Relaxed structures: CdCl2 on BiClTe

In the stack, the two sheets are strained by up to about 3% to share a cell.

The stack (Bi7Cd9Cl25Te7), relaxed in r2SCAN+rVV10:
48
Lattice="11.3628 0 0 5.6814 9.8405 0 0 0 23.8378" pbc="T T F"
Cl 4.87 0.936 7.021
Cl 12.176 2.343 7.021
Cl 8.117 3.749 7.021
Cl 4.058 5.154 7.021
Cl 11.363 6.56 7.019
Cl 7.304 7.964 7.021
Cl 14.608 9.372 7.021
Bi 7.303 1.405 8.623
Bi 3.247 2.812 8.623
Bi 10.551 4.218 8.622
Bi 6.493 5.622 8.625
Bi 13.798 7.029 8.623
Bi 9.74 8.433 8.622
Bi 5.681 9.839 8.619
Te 2.436 0.461 10.361
Te 9.739 1.881 10.357
Te 5.683 3.28 10.376
Te 12.992 4.686 10.37
Te 8.929 6.092 10.375
Te 4.862 7.495 10.367
Te 12.172 8.904 10.375
Cl 2.202 1.273 13.928
Cl 5.991 1.262 13.907
Cl 9.78 1.255 13.933
Cl 4.095 4.546 13.906
Cl 7.883 4.54 13.908
Cl 11.663 4.543 13.917
Cl 6.001 7.827 13.92
Cl 9.78 7.828 13.907
Cl 13.57 7.82 13.909
Cd 0.311 0.169 15.394
Cd 4.099 0.169 15.389
Cd 7.884 0.169 15.39
Cd 5.991 3.45 15.386
Cd 2.204 3.452 15.39
Cd 9.779 3.451 15.391
Cd 4.097 6.73 15.387
Cd 7.887 6.73 15.388
Cd 11.673 6.731 15.387
Cl 4.1 2.358 16.855
Cl 7.885 2.358 16.855
Cl 11.673 2.358 16.857
Cl 5.991 5.637 16.854
Cl 9.779 5.639 16.855
Cl 13.566 5.637 16.855
Cl 7.887 8.918 16.856
Cl 11.674 8.917 16.855
Cl 15.46 8.916 16.857
